Relaxed surfaces of Pd4AlCd3 (P4/mmm)

Miller indices refer to the conventional cell with roughly a = 4.2 Å, c = 7.2 Å. A slab's termination, or an adsorbate's site, needn't be the most stable one. Unless it was free, the lattice is the bulk crystal's, which may come from another functional.

A (112) slab with C added as an adsorbate (4 Al, 1 C, 12 Cd and 16 Pd atoms), relaxed in r2SCAN with the first 16 atoms held:
33
Lattice="6.1295 0 0 0 9.2533 0 0 0 21.4215" pbc="T T F"
Cd 0 7.346 5.658
Cd 0 2.66 5.89
Cd 3.065 2.711 5.875
Pd 1.614 0.263 6.119
Pd 4.515 0.263 6.119
Al 3.065 7.315 6.138
Pd 1.5 5.114 6.235
Pd 4.629 5.114 6.235
Pd 1.455 7.425 8.167
Pd 4.674 7.425 8.167
Pd 1.562 2.986 8.325
Pd 4.567 2.986 8.325
Al 0 5.219 8.349
Cd 0 0.627 8.374
Cd 3.065 0.578 8.403
Cd 3.065 5.251 8.414
Al 3.065 3.05 10.5
Cd 0 3.084 10.512
Cd 3.065 7.705 10.528
Cd 0 7.753 10.542
Pd 1.508 5.353 10.589
Pd 4.622 5.353 10.589
Pd 1.574 0.864 10.77
Pd 4.555 0.864 10.77
Pd 1.651 3.152 12.649
Pd 4.478 3.152 12.649
Al 0 1.307 12.887
Pd 1.511 7.747 12.883
Pd 4.618 7.747 12.883
Cd 0 5.354 13.03
Cd 3.065 5.47 13.107
Cd 3.065 0.812 13.186
C 0 8.733 13.562

A (112) slab with C added as an adsorbate (4 Al, 1 C, 12 Cd and 16 Pd atoms), relaxed in r2SCAN with the first 16 atoms held:
33
Lattice="6.1295 0 0 0 9.2533 0 0 0 21.4215" pbc="T T F"
Cd 0 7.346 5.658
Cd 0 2.66 5.89
Cd 3.065 2.711 5.875
Pd 1.614 0.263 6.119
Pd 4.515 0.263 6.119
Al 3.065 7.315 6.138
Pd 1.5 5.114 6.235
Pd 4.629 5.114 6.235
Pd 1.455 7.425 8.167
Pd 4.674 7.425 8.167
Pd 1.562 2.986 8.325
Pd 4.567 2.986 8.325
Al 0 5.219 8.349
Cd 0 0.627 8.374
Cd 3.065 0.578 8.403
Cd 3.065 5.251 8.414
Cd 0 3.055 10.54
Al 3.065 3.071 10.51
Cd 0 7.729 10.519
Cd 3.065 7.697 10.481
Pd 1.513 5.327 10.604
Pd 4.616 5.327 10.604
Pd 1.593 0.888 10.769
Pd 4.537 0.888 10.769
Pd 1.622 3.285 12.749
Pd 4.507 3.285 12.749
Pd 1.545 7.894 12.768
Pd 4.584 7.894 12.768
Al 0 0.56 12.859
Cd 0 5.611 13.058
Cd 3.065 5.623 13.117
Cd 3.065 0.904 13.197
C 0 2.431 13.449

A (112) slab (4 Al, 12 Cd and 16 Pd atoms), relaxed in r2SCAN with the first 16 atoms held:
32
Lattice="6.1295 0 0 0 9.2533 0 0 0 21.4215" pbc="T T F"
Cd 0 7.346 5.658
Cd 0 2.66 5.89
Cd 3.065 2.711 5.875
Pd 1.614 0.263 6.119
Pd 4.515 0.263 6.119
Al 3.065 7.315 6.138
Pd 1.5 5.114 6.235
Pd 4.629 5.114 6.235
Pd 1.455 7.425 8.167
Pd 4.674 7.425 8.167
Pd 1.562 2.986 8.325
Pd 4.567 2.986 8.325
Al 0 5.219 8.349
Cd 0 0.627 8.374
Cd 3.065 0.578 8.403
Cd 3.065 5.251 8.414
Cd 0 3.114 10.505
Cd 3.065 7.737 10.546
Cd 0 7.789 10.516
Al 3.065 3.15 10.571
Pd 1.503 5.38 10.6
Pd 4.626 5.38 10.6
Pd 1.611 0.941 10.754
Pd 4.518 0.941 10.754
Pd 1.566 3.245 12.681
Pd 4.564 3.245 12.681
Al 0 1.04 12.778
Pd 1.45 8.099 12.801
Pd 4.679 8.099 12.801
Cd 0 5.652 13.044
Cd 3.065 5.7 13.028
Cd 3.065 1.014 13.263

A (112) slab with CH3 added as an adsorbate (4 Al, 1 C, 12 Cd, 3 H and 16 Pd atoms), relaxed in r2SCAN with the first 16 atoms held:
36
Lattice="6.1295 0 0 0 9.2533 0 0 0 21.4215" pbc="T T F"
Cd 0 7.346 5.658
Cd 0 2.66 5.89
Cd 3.065 2.711 5.875
Pd 1.614 0.263 6.119
Pd 4.515 0.263 6.119
Al 3.065 7.315 6.138
Pd 1.5 5.114 6.235
Pd 4.629 5.114 6.235
Pd 1.455 7.425 8.167
Pd 4.674 7.425 8.167
Pd 1.562 2.986 8.325
Pd 4.567 2.986 8.325
Al 0 5.219 8.349
Cd 0 0.627 8.374
Cd 3.065 0.578 8.403
Cd 3.065 5.251 8.414
Cd 0 3.071 10.519
Al 3.066 3.084 10.514
Cd 3.064 7.712 10.508
Cd 6.129 7.759 10.503
Pd 4.632 5.35 10.578
Pd 1.497 5.351 10.577
Pd 1.557 0.89 10.827
Pd 4.572 0.89 10.829
Pd 1.646 3.234 12.624
Pd 4.485 3.233 12.627
Pd 1.473 7.956 12.765
Pd 4.652 7.953 12.763
Al 0.003 0.912 13.024
Cd 0 5.565 13.01
Cd 3.064 5.642 13.042
Cd 3.062 0.909 13.176
C 6.069 1.302 14.996
H 5.767 2.332 15.21
H 5.355 0.636 15.489
H 0.912 1.141 15.471

A (112) slab with CH3 added as an adsorbate (4 Al, 1 C, 12 Cd, 3 H and 16 Pd atoms), relaxed in r2SCAN with the first 16 atoms held:
36
Lattice="6.1295 0 0 0 9.2533 0 0 0 21.4215" pbc="T T F"
Cd 0 7.346 5.658
Cd 0 2.66 5.89
Cd 3.065 2.711 5.875
Pd 1.614 0.263 6.119
Pd 4.515 0.263 6.119
Al 3.065 7.315 6.138
Pd 1.5 5.114 6.235
Pd 4.629 5.114 6.235
Pd 1.455 7.425 8.167
Pd 4.674 7.425 8.167
Pd 1.562 2.986 8.325
Pd 4.567 2.986 8.325
Al 0 5.219 8.349
Cd 0 0.627 8.374
Cd 3.065 0.578 8.403
Cd 3.065 5.251 8.414
Cd 0.006 3.138 10.496
Al 3.063 3.166 10.556
Pd 1.485 5.439 10.572
Pd 4.624 5.399 10.578
Cd 3.084 7.775 10.59
Cd 6.103 7.828 10.552
Pd 4.534 0.944 10.751
Pd 1.618 0.971 10.756
Pd 1.562 3.31 12.676
Pd 4.561 3.304 12.66
Al 6.128 1.128 12.757
Pd 1.453 8.162 12.814
Cd 0.003 5.681 12.985
Cd 3.056 5.731 12.967
Pd 4.715 8.197 13.022
Cd 3.059 1.095 13.236
C 4.807 7.726 15.091
H 4.827 6.664 15.341
H 3.917 8.164 15.539
H 5.701 8.198 15.492
